Relaxed structures: Pm-3m TbHg(111) on P63/mmc LiNbO2(0001)

2 cells of TbHg(111) on 6 of LiNbO2(0001), with [10-1] along [01-10]; the film is strained by −4.0% and −4.0% in the plane and +3.9% along its normal. The learned potential PET-MAD placed the film on the substrate, for up to three pairs of terminations. DFT then relaxed up to 6 Å on each side of the interface, with the rest of the substrate held and the rest of the film rigid, and the same atoms of each slab alone.

The interface (12 Hg, 24 Li, 24 Nb, 48 O and 12 Tb atoms), relaxed in r2SCAN+rVV10:
120
Lattice="-4.3442 -2.5081 0 4.3442 -7.5244 0 0 0 48" pbc="T T F"
Li -1.404 -7.502 7.369
Li -2.852 -4.994 7.369
Li -4.3 -2.486 7.369
O 2.926 -6.673 8.203
O 1.478 -4.165 8.203
O 0.03 -1.656 8.203
O -0.019 -6.701 8.276
O -1.467 -4.193 8.276
O -2.915 -1.685 8.276
Nb 1.438 -5.859 9.527
Nb -0.01 -3.351 9.527
Nb -1.458 -0.843 9.527
Nb 0.013 -8.356 9.589
Nb -1.435 -5.847 9.589
Nb -2.883 -3.339 9.589
O 0.017 -6.68 10.901
O 2.885 -6.695 10.866
O -1.432 -4.172 10.901
O 1.437 -4.187 10.866
O -2.88 -1.664 10.901
O -0.012 -1.679 10.866
Li 1.461 -7.519 12.133
Li 0.013 -5.011 12.133
Li 2.896 -5.022 12.14
Li -1.435 -2.503 12.133
Li 1.448 -2.514 12.14
Li 0 -0.006 12.14
O 0 -8.361 13.404
O -1.448 -5.852 13.404
O 1.448 -5.852 13.404
O -2.896 -3.344 13.404
O 0 -3.344 13.404
O -1.448 -0.836 13.404
Nb 0 -6.688 14.727
Nb 2.896 -6.688 14.727
Nb -1.448 -4.18 14.727
Nb 1.448 -4.18 14.727
Nb -2.896 -1.672 14.727
Nb 0 -1.672 14.727
O 0 -8.361 16.051
O -1.448 -5.852 16.051
O 1.448 -5.852 16.051
O -2.896 -3.344 16.051
O 0 -3.344 16.051
O -1.448 -0.836 16.051
Li 1.448 -7.524 17.319
Li 0 -5.016 17.319
Li 2.896 -5.016 17.319
Li -1.448 -2.508 17.319
Li 1.448 -2.508 17.319
Li 0 0 17.319
O 0 -6.688 18.587
O 2.896 -6.688 18.587
O -1.448 -4.18 18.587
O 1.448 -4.18 18.587
O -2.896 -1.672 18.587
O 0 -1.672 18.587
Nb 0 -8.361 19.911
Nb -1.448 -5.852 19.911
Nb 1.448 -5.852 19.911
Nb -2.896 -3.344 19.911
Nb 0 -3.344 19.911
Nb -1.448 -0.836 19.911
O 0 -6.688 21.234
O 2.896 -6.688 21.234
O -1.448 -4.18 21.234
O 1.448 -4.18 21.234
O -2.896 -1.672 21.234
O 0 -1.672 21.234
Li 1.454 -7.528 22.482
Li 0 -5.017 22.471
Li 2.895 -5.023 22.478
Li -1.447 -2.505 22.484
Li 1.444 -2.507 22.478
Li 0 -0.002 22.484
O -0.004 -8.373 23.774
O -1.446 -5.855 23.753
O 1.461 -5.856 23.766
O -2.903 -3.345 23.776
O 0.001 -3.336 23.769
O -1.45 -0.844 23.788
Nb 0.006 -6.688 25.072
Nb 2.9 -6.7 25.108
Nb -1.445 -4.187 25.076
Nb 1.452 -4.178 25.08
Nb -2.911 -1.68 25.104
Nb 0.002 -1.67 25.109
O 2.846 -8.376 26.433
O 0.016 -8.315 26.414
O 1.441 -5.871 26.431
O -1.456 -5.838 26.417
O -2.869 -3.392 26.423
O 0.026 -3.347 26.444
Li -1.442 -7.523 27.388
Li -1.458 -2.528 27.383
Li 0.004 -5.04 27.59
Tb 1.499 -7.635 28.411
Tb 1.351 -2.37 28.467
Hg 2.834 -4.948 29.798
Hg -1.46 -2.508 29.883
Tb 0.011 -5.069 30.825
Tb 4.269 -7.425 30.896
Hg 1.405 -2.469 31.748
Hg 1.424 -7.516 32.061
Tb -1.458 -2.529 33.14
Tb 2.824 -4.93 33.159
Hg 4.299 -7.486 34.179
Hg -0.045 -4.978 34.179
Tb 1.403 -7.486 35.287
Tb 1.403 -2.47 35.287
Hg 2.851 -4.977 36.383
Hg -1.493 -2.469 36.383
Tb 4.298 -7.49 37.498
Tb -0.047 -4.982 37.498
Hg 1.401 -7.491 38.667
Hg 1.401 -2.475 38.667
Tb 2.851 -4.982 39.738
Tb -1.493 -2.474 39.738
Hg 4.297 -7.491 40.675
Hg -0.047 -4.983 40.675

The strained slab of Pm-3m TbHg(111) alone (12 Hg and 12 Tb atoms), relaxed in r2SCAN+rVV10:
24
Lattice="-4.3442 -2.5081 0 4.3442 -7.5244 0 0 0 25.6" pbc="T T F"
Tb 1.427 -7.526 6.873
Tb 1.427 -2.51 6.873
Hg 2.871 -5.009 7.738
Hg -1.473 -2.501 7.738
Tb 4.319 -7.519 8.965
Tb -0.025 -5.011 8.965
Hg 1.426 -7.522 10.105
Hg 1.426 -2.506 10.105
Tb 2.874 -5.013 11.254
Tb -1.47 -2.505 11.254
Hg 4.319 -7.516 12.308
Hg -0.025 -5.007 12.308
Tb 1.423 -7.516 13.416
Tb 1.423 -2.499 13.416
Hg 2.872 -5.007 14.512
Hg -1.473 -2.498 14.512
Tb 4.318 -7.52 15.627
Tb -0.026 -5.011 15.627
Hg 1.421 -7.52 16.796
Hg 1.421 -2.504 16.796
Tb 2.872 -5.012 17.867
Tb -1.473 -2.503 17.867
Hg 4.317 -7.521 18.805
Hg -0.027 -5.013 18.805

The interface (12 Hg, 24 Li, 24 Nb, 48 O and 12 Tb atoms), relaxed in r2SCAN+rVV10:
120
Lattice="-4.3442 -2.5081 0 4.3442 -7.5244 0 0 0 48" pbc="T T F"
Li -1.404 -7.502 6.981
Li -2.852 -4.994 6.981
Li -4.3 -2.486 6.981
O 2.926 -6.673 7.815
O 1.478 -4.165 7.815
O 0.03 -1.656 7.815
O -0.019 -6.701 7.888
O -1.467 -4.193 7.888
O -2.915 -1.685 7.888
Nb 1.438 -5.859 9.139
Nb -0.01 -3.351 9.139
Nb -1.458 -0.843 9.139
Nb 0.013 -8.356 9.201
Nb -1.435 -5.847 9.201
Nb -2.883 -3.339 9.201
O 0.017 -6.68 10.513
O 2.885 -6.695 10.477
O -1.432 -4.172 10.513
O 1.437 -4.187 10.477
O -2.88 -1.664 10.513
O -0.012 -1.679 10.477
Li 1.461 -7.519 11.745
Li 0.013 -5.011 11.745
Li -1.435 -2.503 11.745
Li 2.896 -5.022 11.752
Li 1.448 -2.514 11.752
Li 0 -0.006 11.752
O 0 -8.361 13.016
O -1.448 -5.852 13.016
O 1.448 -5.852 13.016
O -2.896 -3.344 13.016
O 0 -3.344 13.016
O -1.448 -0.836 13.016
Nb 0 -6.688 14.339
Nb 2.896 -6.688 14.339
Nb -1.448 -4.18 14.339
Nb 1.448 -4.18 14.339
Nb -2.896 -1.672 14.339
Nb 0 -1.672 14.339
O 0 -8.361 15.663
O -1.448 -5.852 15.663
O 1.448 -5.852 15.663
O -2.896 -3.344 15.663
O 0 -3.344 15.663
O -1.448 -0.836 15.663
Li 1.448 -7.524 16.931
Li 0 -5.016 16.931
Li 2.896 -5.016 16.931
Li -1.448 -2.508 16.931
Li 1.448 -2.508 16.931
Li 0 0 16.931
O 0 -6.688 18.199
O 2.896 -6.688 18.199
O -1.448 -4.18 18.199
O 1.448 -4.18 18.199
O -2.896 -1.672 18.199
O 0 -1.672 18.199
Nb 0 -8.361 19.523
Nb -1.448 -5.852 19.523
Nb 1.448 -5.852 19.523
Nb -2.896 -3.344 19.523
Nb 0 -3.344 19.523
Nb -1.448 -0.836 19.523
O 0 -6.688 20.846
O 2.896 -6.688 20.846
O -1.448 -4.18 20.846
O 1.448 -4.18 20.846
O -2.896 -1.672 20.846
O 0 -1.672 20.846
Li 1.463 -7.525 22.12
Li 0.013 -5.028 22.107
Li 2.9 -5.03 22.117
Li -4.341 -2.511 22.117
Li -1.443 -2.516 22.102
Li 1.447 -2.528 22.099
O 0.01 -8.385 23.409
O -1.441 -5.89 23.374
O 1.47 -5.88 23.409
O 0.017 -3.363 23.371
O -2.892 -3.348 23.375
O -1.432 -0.835 23.404
Nb 0.004 -6.713 24.718
Nb -1.442 -4.215 24.672
Nb 1.466 -4.201 24.723
Nb -2.88 -1.681 24.715
Nb 0.023 -1.693 24.699
Nb 2.911 -6.699 24.756
O 1.41 -5.873 26.033
O -1.411 -5.843 25.963
O -0.009 -3.389 25.974
O -2.91 -3.342 26.046
O 0.06 -8.431 26.093
O -1.394 -0.851 26.105
Li -1.402 -2.62 26.882
Li -0.075 -4.946 27.158
Li 1.227 -7.304 27.293
Tb 0.089 -0.192 27.919
Hg 2.914 -5.08 29.062
Hg -1.272 -2.818 29.272
Hg 1.66 -7.926 30.058
Tb 0.134 -5.268 30.451
Hg 1.411 -2.462 30.499
Tb 3.369 -5.855 31.899
Tb -1.39 -2.63 32.203
Hg 0.238 -5.455 33.448
Hg 0.24 -0.438 33.577
Tb 1.679 -7.947 34.429
Tb 1.679 -2.931 34.429
Hg 3.127 -5.439 35.537
Hg -1.217 -2.931 35.537
Tb 0.23 -5.444 36.601
Tb 0.23 -0.428 36.601
Hg 1.677 -7.952 37.804
Hg 1.677 -2.936 37.804
Tb 3.125 -5.449 38.885
Tb -1.219 -2.941 38.885
Hg 0.234 -5.447 40.194
Hg 0.234 -0.431 40.194
Tb 1.681 -7.955 41.043
Tb 1.681 -2.939 41.043

The strained slab of Pm-3m TbHg(111) alone (12 Hg and 12 Tb atoms), relaxed in r2SCAN+rVV10:
24
Lattice="-4.3442 -2.5081 0 4.3442 -7.5244 0 0 0 25.6" pbc="T T F"
Hg -1.108 -3.106 6.84
Hg 3.237 -5.615 6.862
Tb 0.332 -5.599 7.714
Tb 0.341 -0.6 7.71
Hg 1.781 -8.11 8.775
Hg 1.785 -3.1 8.83
Tb 3.24 -5.62 9.959
Tb -1.122 -3.081 9.961
Hg 0.336 -5.606 11.102
Hg 0.34 -0.597 11.126
Tb 1.787 -8.12 12.206
Tb 1.787 -3.104 12.206
Hg 3.235 -5.612 13.314
Hg -1.109 -3.104 13.314
Tb 0.338 -5.616 14.378
Tb 0.338 -0.6 14.378
Hg 1.785 -8.124 15.581
Hg 1.785 -3.108 15.581
Tb 3.233 -5.621 16.662
Tb -1.111 -3.113 16.662
Hg 0.342 -5.62 17.971
Hg 0.342 -0.604 17.971
Tb 1.788 -8.128 18.82
Tb 1.788 -3.112 18.82
